Relaxed surfaces of HfMgB4 (P6/mmm)

Miller indices refer to the conventional cell with roughly a = 3.1 Å, c = 7.0 Å. A slab's termination, or an adsorbate's site, needn't be the most stable one. Unless it was free, the lattice is the bulk crystal's, which may come from another functional.

A (0001) slab (16 B, 4 Hf and 4 Mg atoms), relaxed in r2SCAN:
24
Lattice="3.1093 0 0 0 5.3854 0 0 0 29.0794" pbc="T T F"
Mg 0 0 7.708
B 1.555 0.92 9.301
B 0 1.807 9.322
B 0 3.579 9.322
B 1.555 4.466 9.301
Hf 0 0 11.006
Hf 1.555 2.693 10.995
B 1.555 0.901 12.746
B 1.555 4.485 12.746
B 0 1.798 12.753
B 0 3.587 12.753
Mg 0 0 14.537
Mg 1.555 2.693 14.542
B 1.555 0.895 16.326
B 0 1.792 16.333
B 0 3.593 16.333
B 1.555 4.491 16.326
Hf 0 0 18.085
Hf 1.555 2.693 18.074
B 1.555 0.886 19.757
B 0 1.773 19.778
B 0 3.612 19.778
B 1.555 4.499 19.757
Mg 1.555 2.693 21.371

A (0001) slab (8 B, 2 Hf and 2 Mg atoms), relaxed in r2SCAN with the first 6 atoms held:
12
Lattice="3.1093 0 0 -1.5546 2.6927 0 0 0 27.2916" pbc="T T F"
Hf 0 0 11.02
B 1.555 0.898 12.752
B 0 1.795 12.752
Mg 0 0 14.54
B 1.555 0.898 16.328
B 0 1.795 16.328
Mg 0 0 7.539
B 1.555 0.898 9.302
B 0 1.795 9.302
Hf 0 0 18.098
B 1.555 0.898 19.712
B 0 1.795 19.712
